Relaxed surfaces of MgTa2O4 (Pnnm)

Miller indices refer to the conventional cell with roughly a = 5.0 Å, b = 10.4 Å, c = 2.9 Å. A slab's termination, or an adsorbate's site, needn't be the most stable one. Unless it was free, the lattice is the bulk crystal's, which may come from another functional.

A (010) slab (4 Mg, 16 O and 8 Ta atoms), relaxed in r2SCAN:
28
Lattice="5.0051 0 0 0 5.823 0 0 0 25.5541" pbc="T T F"
Mg 0.038 0 7.699
O 3.472 0 8.828
O 0.876 1.405 8.776
O 0.876 4.418 8.776
O 3.463 2.911 8.903
Ta 1.752 2.911 10.026
Ta 1.763 0 10.088
Ta 4.263 1.474 10.172
Ta 4.263 4.349 10.172
O 0.99 1.469 11.378
O 0.99 4.354 11.378
O 3.349 0 11.508
O 3.325 2.911 11.492
Mg 2.503 1.456 12.777
Mg 2.503 4.367 12.777
O 1.656 2.911 14.046
O 1.68 0 14.062
O 4.016 1.443 14.176
O 4.016 4.38 14.176
Ta 0.742 1.437 15.382
Ta 0.742 4.386 15.382
Ta 3.254 0 15.528
Ta 3.242 2.911 15.466
O 1.542 0 16.651
O 1.533 2.911 16.726
O 4.13 1.506 16.778
O 4.13 4.317 16.778
Mg 4.967 2.911 17.855

A (010) slab (2 Mg, 8 O and 4 Ta atoms), relaxed in r2SCAN with the first 7 atoms held:
14
Lattice="2.9115 0 0 0 5.0051 0 0 0 24.2769" pbc="T T F"
O 0 1.498 10.096
O 1.456 4.168 10.223
Mg 0 0 11.5
O 1.456 0.837 12.777
O 0 3.507 12.904
Ta 0 1.769 14.094
Ta 1.456 4.272 14.233
O 0 1.596 7.636
O 1.456 4.054 7.694
Ta 1.456 0.757 8.767
Ta 0 3.222 8.88
O 1.456 0.995 15.435
O 0 3.348 15.553
Mg 1.456 2.463 16.848

A (101) slab (10 Mg, 40 O and 20 Ta atoms), relaxed in r2SCAN:
70
Lattice="5.7903 0 0 0 10.6541 0 0 0 28.2207" pbc="T T F"
Ta 1.495 2.588 7.572
Ta 4.39 2.739 7.572
O 3.036 1.348 8.318
O 5.741 1.318 8.302
O 0.141 3.979 8.318
O 2.846 4.009 8.302
Mg 1.513 5.369 9.158
Mg 4.408 10.612 9.158
O 2.696 6.821 9.772
O 5.591 9.16 9.772
Ta 0.047 2.612 10.013
Ta 2.942 2.715 10.013
O 0.021 6.586 9.977
O 2.916 9.395 9.977
Ta 4.234 7.915 10.631
Ta 1.339 8.067 10.631
O 4.32 1.292 10.801
O 1.425 4.035 10.801
O 1.543 1.415 10.882
O 4.438 3.913 10.882
Mg 5.753 5.346 11.582
Mg 2.858 10.635 11.582
O 1.285 6.764 12.298
O 4.18 9.217 12.298
O 4.3 6.618 12.386
O 1.405 9.363 12.386
Ta 4.379 2.593 12.532
Ta 1.484 2.734 12.532
Ta 2.776 7.921 13.176
Ta 5.672 8.06 13.176
O 2.845 1.272 13.302
O 5.741 4.055 13.302
O 0.091 1.403 13.396
O 2.986 3.924 13.396
Mg 1.398 0 14.11
Mg 4.294 5.327 14.11
O 5.601 6.73 14.824
O 2.706 9.251 14.824
O 2.847 6.599 14.919
O 5.742 9.382 14.919
Ta 2.916 2.594 15.045
Ta 0.021 2.733 15.045
Ta 1.313 7.92 15.689
Ta 4.208 8.061 15.689
O 1.392 1.291 15.834
O 4.287 4.036 15.834
O 4.407 1.437 15.923
O 1.512 3.89 15.923
Mg 5.729 0.019 16.638
Mg 2.834 5.308 16.638
O 4.149 6.742 17.338
O 1.254 9.24 17.338
O 1.372 6.619 17.42
O 4.268 9.362 17.42
Ta 1.458 2.587 17.589
Ta 4.354 2.74 17.589
O 5.671 1.259 18.244
O 2.776 4.068 18.244
Ta 5.645 7.939 18.207
Ta 2.75 8.042 18.207
O 2.996 1.494 18.448
O 0.101 3.833 18.448
Mg 4.179 0.042 19.063
Mg 1.284 5.285 19.063
O 5.741 6.645 19.919
O 2.656 6.675 19.903
O 2.846 9.336 19.919
O 5.551 9.306 19.903
Ta 4.197 7.915 20.648
Ta 1.302 8.066 20.648

A (110) slab (6 Mg, 24 O and 12 Ta atoms), relaxed in r2SCAN:
42
Lattice="2.9115 0 0 0 11.7712 0 0 0 29.3689" pbc="T T F"
Ta 0 6.081 7.507
O 1.456 7.521 7.615
O 1.456 5.177 8.821
O 0 2.427 9.424
Ta 1.456 7.17 9.674
O 0 8.778 10.005
Mg 0 4.316 10.122
O 0 11.723 10.29
Mg 1.456 10.309 10.381
Ta 1.456 1.523 10.532
O 0 6.263 10.907
O 1.456 3.48 11.423
Ta 0 8.046 12.032
O 1.456 9.573 12.216
O 1.456 1.144 12.612
Ta 0 2.659 12.784
O 1.456 7.211 13.412
O 0 4.483 13.866
Ta 1.456 9.18 14.267
O 0 10.78 14.54
Mg 1.456 0.499 14.684
Mg 0 6.385 14.684
O 0 1.989 14.829
Ta 1.456 3.59 15.102
O 0 8.286 15.503
O 1.456 5.558 15.957
Ta 0 10.11 16.585
O 1.456 11.625 16.757
O 1.456 3.196 17.153
Ta 0 4.723 17.337
O 1.456 9.29 17.946
O 0 6.506 18.462
Ta 1.456 11.246 18.837
Mg 1.456 2.46 18.988
O 0 1.046 19.079
Mg 0 8.453 19.247
O 0 3.991 19.364
Ta 1.456 5.599 19.695
O 0 10.343 19.945
O 1.456 7.592 20.548
O 1.456 5.248 21.754
Ta 0 6.688 21.862
